Relaxed surfaces of BiGeTe3 (R-3)

Miller indices refer to the conventional cell with roughly a = 7.4 Å, c = 21.6 Å. A slab's termination, or an adsorbate's site, needn't be the most stable one. Unless it was free, the lattice is the bulk crystal's, which may come from another functional.

A (0001) slab (4 Bi, 4 Ge and 12 Te atoms), relaxed in r2SCAN+D4:
20
Lattice="7.3788 0 0 -3.6894 6.3903 0 0 0 25.7695" pbc="T T F"
Te -1.226 2.133 7.228
Te 2.455 4.262 7.228
Te -1.229 6.385 7.228
Ge 0 0 8.036
Bi 3.689 2.13 9.224
Bi 0 4.26 9.233
Ge 0 0 10.446
Te 4.913 0.005 11.242
Te 1.237 2.133 11.242
Te 4.918 4.253 11.242
Te 2.461 0.007 14.527
Te 6.142 2.127 14.527
Te 2.465 4.255 14.527
Ge 0 4.26 15.324
Bi 0 0 16.537
Bi 3.689 2.13 16.546
Ge 0 4.26 17.734
Te 1.226 2.127 18.542
Te -2.461 4.265 18.542
Te 1.235 6.389 18.542
